Relaxed crystal structures

WAl2 (I4/mmm), relaxed in r2SCAN:
{"group": "I4/mmm", "cell": {"a": 3.219, "c": 8.778}, "sites": [["W", "2a", 0, 0, 0], ["Al", "4e", 0, 0, 0.3385]]}

ReAl3 (Immm), relaxed in r2SCAN:
{"group": "Immm", "cell": {"a": 3.699, "b": 3.973, "c": 7.903}, "sites": [["Re", "2a", 0, 0, 0], ["Al", "2c", 0.5, 0.5, 0], ["Al", "4j", 0.5, 0, 0.2503]]}

MgRuAl2 (P4/mmm), relaxed in r2SCAN:
{"group": "P4/mmm", "cell": {"a": 3.12, "c": 6.308}, "sites": [["Ru", "1a", 0, 0, 0], ["Mg", "1b", 0, 0, 0.5], ["Al", "2h", 0.5, 0.5, 0.2124]]}
